Relaxed crystal structures

Sc3IrO6 (R-3), relaxed in r2SCAN+rVV10:
{"group": "R-3", "cell": {"a": 8.829, "c": 10.342}, "sites": [["Sc", "18f", 0.0425, 0.2666, 0.2057], ["Ir", "3a", 0, 0, 0], ["Ir", "3b", 0, 0, 0.5], ["O", "18f", 0.0206, 0.2145, 0.4008], ["O", "18f", 0.0275, 0.1862, 0.8694]]}

CoSc3O6 (R-3), relaxed in r2SCAN+rVV10:
{"group": "R-3", "cell": {"a": 8.676, "c": 10.022}, "sites": [["Sc", "18f", 0.0438, 0.2678, 0.2024], ["Co", "3a", 0, 0, 0], ["Co", "3b", 0, 0, 0.5], ["O", "18f", 0.0254, 0.2034, 0.401], ["O", "18f", 0.0278, 0.1856, 0.8833]]}

CoAl3O6 (R3), relaxed in r2SCAN+rVV10:
{"group": "R3", "cell": {"a": 4.755, "c": 12.967}, "sites": [["Co", "3a", 0, 0, 0.347], ["Al", "3a", 0, 0, 0.1482], ["Al", "3a", 0, 0, 0.6524], ["Al", "3a", 0, 0, 0.8538], ["O", "9b", 0.3066, -0.0026, 0.2512], ["O", "9b", 0.6945, -0.0032, 0.7521]]}

Si3O6I (R-3m), relaxed in r2SCAN+rVV10:
{"group": "R-3m", "cell": {"a": 12.179, "c": 7.927}, "sites": [["Si", "18f", 0.2616, 0, 0], ["O", "18g", 0.3258, 0, 0.5], ["O", "18h", 0.1227, 0.8773, 0.991], ["I", "6c", 0, 0, 0.3318]]}

Si3O6At (C2/m), relaxed in r2SCAN+rVV10:
{"group": "C2/m", "cell": {"a": 8.658, "b": 12.099, "c": 7.455, "beta": 121.49}, "sites": [["Si", "4g", 0, 0.2375, 0], ["Si", "8j", 0.1461, 0.1313, 0.7324], ["O", "4h", 0, 0.1761, 0.5], ["O", "4i", 0.1689, 0, 0.7256], ["O", "8j", 0.0782, 0.1581, 0.8922], ["O", "8j", 0.1593, 0.312, 0.1814], ["At", "4i", 0.3392, 0, 0.2991]]}

Si3O6S (Cm), relaxed in r2SCAN+rVV10:
{"group": "Cm", "cell": {"a": 12.634, "b": 13.571, "c": 9.236, "beta": 95.4}, "sites": [["Si", "4b", 0.2185, 0.1147, 0.877], ["Si", "4b", 0.7828, 0.114, 0.1297], ["Si", "4b", 0.9889, 0.1134, 0.3342], ["Si", "4b", 0.0123, 0.1143, 0.6706], ["Si", "4b", 0.1032, 0.2327, 0.1051], ["Si", "4b", 0.8987, 0.2325, 0.8984], ["O", "2a", 0.0242, 0, 0.3146], ["O", "2a", 0.9806, 0, 0.6894], ["O", "4b", 0.1701, 0.1518, 0.0233], ["O", "4b", 0.8346, 0.1537, 0.9874], ["O", "2a", 0.2475, 0, 0.8957], ["O", "2a", 0.7522, 0, 0.1052], ["O", "4b", 0.0634, 0.1836, 0.248], ["O", "4b", 0.9319, 0.1811, 0.7529], ["O", "4b", 0.0022, 0.145, 0.5023], ["O", "4b", 0.3253, 0.174, 0.8526], ["O", "4b", 0.6763, 0.174, 0.1533], ["O", "4b", 0.003, 0.2701, -0.0024], ["O", "4b", 0.1334, 0.1324, 0.738], ["O", "4b", 0.866, 0.127, 0.272], ["S", "4b", 0.3694, 0.0784, 0.295], ["S", "4b", 0.3024, 0.1184, 0.4615]]}

Si3O6Se (Cm), relaxed in r2SCAN+rVV10:
{"group": "Cm", "cell": {"a": 12.587, "b": 13.612, "c": 9.185, "beta": 94.75}, "sites": [["Si", "4b", 0.2185, 0.1133, 0.877], ["Si", "4b", 0.782, 0.1149, 0.1316], ["Si", "4b", 0.9885, 0.1139, 0.3385], ["Si", "4b", 0.0149, 0.112, 0.6777], ["Si", "4b", 0.1006, 0.2336, 0.1131], ["Si", "4b", 0.898, 0.2345, 0.9077], ["O", "2a", 0.0169, 0, 0.3147], ["O", "2a", 0.9769, 0, 0.7044], ["O", "4b", 0.1591, 0.1588, 0.0105], ["O", "4b", 0.8268, 0.1524, 0.9816], ["O", "2a", 0.2467, 0, 0.9105], ["O", "2a", 0.7547, 0, 0.1171], ["O", "4b", 0.074, 0.1791, 0.2607], ["O", "4b", 0.9471, 0.1861, 0.7692], ["O", "4b", -0.005, 0.141, 0.5086], ["O", "4b", 0.3263, 0.1727, 0.8545], ["O", "4b", 0.6738, 0.1727, 0.1587], ["O", "4b", -0.0086, 0.2722, 1.0264], ["O", "4b", 0.1405, 0.1222, 0.7284], ["O", "4b", 0.8687, 0.135, 0.2675], ["Se", "2a", 0.5031, 0, 0.2317], ["Se", "2a", 0.3225, 0, 0.4652], ["Se", "4b", 0.3748, 0.1191, 0.2933]]}

Si3O6S (Cmm2), relaxed in r2SCAN+rVV10:
{"group": "Cmm2", "cell": {"a": 12.169, "b": 12.609, "c": 8.839}, "sites": [["Si", "4c", 0.25, 0.25, 0], ["Si", "4c", 0.25, 0.25, 0.4987], ["Si", "8f", 0.13, 0.1197, 0.2468], ["Si", "8f", 0.1296, 0.379, 0.7474], ["O", "4d", 0.1699, 0, 0.2102], ["O", "4d", 0.3362, 0, 0.7114], ["O", "4e", 0, 0.1196, 0.2769], ["O", "4e", 0, 0.3719, 0.7811], ["O", "8f", 0.1574, 0.1952, 0.1044], ["O", "8f", 0.1584, 0.304, 0.6059], ["O", "8f", 0.1931, 0.1604, 0.396], ["O", "8f", 0.1947, 0.3401, 0.896], ["S", "4e", 0, 0.3774, 0.3513], ["S", "4e", 0, 0.4161, 0.1434]]}

Si3O6S (Cm), no spin, relaxed in r2SCAN+rVV10:
{"group": "Cm", "cell": {"a": 12.239, "b": 12.589, "c": 8.804, "beta": 90.01}, "sites": [["Si", "4b", 0, 0.1206, 0], ["Si", "4b", 0.0002, 0.3779, 0.4998], ["Si", "4b", 0.2571, 0.3786, 0.504], ["Si", "4b", 0.2578, 0.1207, 0.0066], ["Si", "4b", 0.3777, 0.2532, 0.2502], ["Si", "4b", 0.3793, 0.2486, 0.7517], ["O", "2a", 0.2925, 0, 0.0457], ["O", "2a", 0.4664, 0, 0.5266], ["O", "2a", 0.7869, 0, 0.5456], ["O", "2a", 0.9644, 0, 0.0359], ["O", "4b", 0.1294, 0.1259, 0.9701], ["O", "4b", 0.1289, 0.3669, 0.467], ["O", "4b", 0.2837, 0.1971, 0.1496], ["O", "4b", 0.2874, 0.3018, 0.6445], ["O", "4b", 0.3236, 0.1608, 0.8591], ["O", "4b", 0.324, 0.3441, 0.3545], ["O", "4b", 0.4341, 0.1647, 0.3551], ["O", "4b", 0.4381, 0.3397, 0.8493], ["O", "4b", 0.469, 0.306, 0.1431], ["O", "4b", 0.471, 0.19, 0.6496], ["S", "2a", 0.5708, 0, 0.8461], ["S", "2a", 0.6313, 0, 0.1584], ["S", "4b", 0.1489, 0.386, 0.9837]]}

Si3O6I (C2/m), no spin, relaxed in r2SCAN+rVV10:
{"group": "C2/m", "cell": {"a": 12.59, "b": 13.649, "c": 9.222, "beta": 94.98}, "sites": [["Si", "8j", 0.2168, 0.1117, 0.8779], ["Si", "8j", 0.99, 0.1098, 0.3286], ["Si", "8j", 0.1006, 0.2348, 0.103], ["O", "4i", 0.033, 0, 0.3006], ["O", "4i", 0.2536, 0, 0.9073], ["O", "8j", 0.1615, 0.1511, 0.0183], ["O", "8j", 0.0596, 0.1881, 0.248], ["O", "8j", 0.3205, 0.1758, 0.8522], ["O", "8j", 0.1333, 0.1174, 0.7352], ["O", "4h", 0, 0.1333, 0.5], ["O", "4g", 0, 0.2761, 0], ["I", "8j", 0.3017, 0.1706, 0.4582]]}

Si3O6I (C2/m), relaxed in r2SCAN:
{"group": "C2/m", "cell": {"a": 12.636, "b": 13.657, "c": 9.264, "beta": 95.17}, "sites": [["Si", "8j", 0.2169, 0.1122, 0.8775], ["Si", "8j", 0.9898, 0.1107, 0.3295], ["Si", "8j", 0.101, 0.2335, 0.1027], ["O", "4i", 0.0308, 0, 0.3046], ["O", "4i", 0.2529, 0, 0.9037], ["O", "8j", 0.1624, 0.1504, 0.0184], ["O", "8j", 0.0608, 0.1866, 0.2473], ["O", "8j", 0.3206, 0.1764, 0.8537], ["O", "8j", 0.1328, 0.1197, 0.736], ["O", "4h", 0, 0.1357, 0.5], ["O", "4g", 0, 0.2738, 0], ["I", "8j", 0.3014, 0.1701, 0.4603]]}

Si3O6I (C2/m), relaxed in r2SCAN:
{"group": "C2/m", "cell": {"a": 12.728, "b": 13.539, "c": 18.629, "beta": 96.04}, "sites": [["Si", "8j", 0.2185, 0.1145, 0.1879], ["Si", "8j", 0.2151, 0.1156, 0.6866], ["Si", "8j", 0.988, 0.1144, 0.9154], ["Si", "8j", 0.9897, 0.1163, 0.4161], ["Si", "8j", 0.1029, 0.2251, 0.8004], ["Si", "8j", 0.1057, 0.2253, 0.3028], ["O", "4i", 0.0193, 0, 0.9051], ["O", "4i", 0.0131, 0, 0.4065], ["O", "4i", 0.2517, 0, 0.1901], ["O", "4i", 0.2435, 0, 0.6845], ["O", "8j", 0.1671, 0.1405, 0.7617], ["O", "8j", 0.1679, 0.1423, 0.2614], ["O", "8j", 0.0659, 0.1826, 0.8742], ["O", "8j", 0.0752, 0.1792, 0.3775], ["O", "8j", 0.3218, 0.1808, 0.1809], ["O", "8j", 0.32, 0.1797, 0.6797], ["O", "8j", 0.1321, 0.1332, 0.1192], ["O", "8j", 0.1285, 0.1421, 0.6194], ["O", "4g", 0, 0.1421, 0], ["O", "4h", 0, 0.1457, 0.5], ["O", "8j", -0.0004, 0.2575, 0.253], ["I", "8j", 0.2999, 0.1666, 0.9849], ["I", "4i", 0.4689, 0, 0.3167], ["I", "4i", 0.5365, 0, 0.1855]]}

Si3O6I (C2/m), relaxed in r2SCAN:
{"group": "C2/m", "cell": {"a": 12.829, "b": 13.285, "c": 9.287, "beta": 94.24}, "sites": [["Si", "8j", 0.2156, 0.1183, 0.8633], ["Si", "8j", 0.9815, 0.1191, 0.3345], ["Si", "8j", 0.0995, 0.2313, 0.0983], ["O", "4i", 0.002, 0, 0.3198], ["O", "4i", 0.2399, 0, 0.8675], ["O", "8j", 0.16, 0.1489, 0.0074], ["O", "8j", 0.0615, 0.1787, 0.2408], ["O", "8j", 0.3236, 0.1776, 0.8531], ["O", "8j", 0.1379, 0.1455, 0.7225], ["O", "4h", 0, 0.1543, 0.5], ["O", "4g", 0, 0.2744, 0], ["I", "8j", 0.341, 0.101, 0.3748]]}

Si3O6At (C2/m), relaxed in r2SCAN:
{"group": "C2/m", "cell": {"a": 12.855, "b": 13.263, "c": 9.276, "beta": 93.91}, "sites": [["Si", "8j", 0.2153, 0.1187, 0.862], ["Si", "8j", 0.9806, 0.1193, 0.3342], ["Si", "8j", 0.0987, 0.2326, 0.0975], ["O", "4i", 0.0003, 0, 0.3179], ["O", "4i", 0.2383, 0, 0.8666], ["O", "8j", 0.1586, 0.1501, 0.0054], ["O", "8j", 0.0597, 0.1793, 0.2394], ["O", "8j", 0.3237, 0.1772, 0.8526], ["O", "8j", 0.139, 0.1462, 0.7204], ["O", "4h", 0, 0.1538, 0.5], ["O", "4g", 0, 0.277, 0], ["At", "8j", 0.3372, 0.1083, 0.3825]]}

Si3O6At (C2/m), relaxed in r2SCAN+rVV10:
{"group": "C2/m", "cell": {"a": 12.845, "b": 13.149, "c": 9.254, "beta": 93.52}, "sites": [["Si", "8j", 0.216, 0.12, 0.8581], ["Si", "8j", 0.9782, 0.121, 0.3361], ["Si", "8j", 0.0983, 0.2322, 0.0967], ["O", "4i", -0.0062, 0, 0.3251], ["O", "4i", 0.2364, 0, 0.859], ["O", "8j", 0.1597, 0.1508, 0.0029], ["O", "8j", 0.0587, 0.1758, 0.2365], ["O", "8j", 0.3257, 0.1768, 0.8497], ["O", "8j", 0.1407, 0.151, 0.7172], ["O", "4h", 0, 0.1593, 0.5], ["O", "4g", 0, 0.2778, 0], ["At", "8j", 0.3347, 0.1094, 0.3823]]}
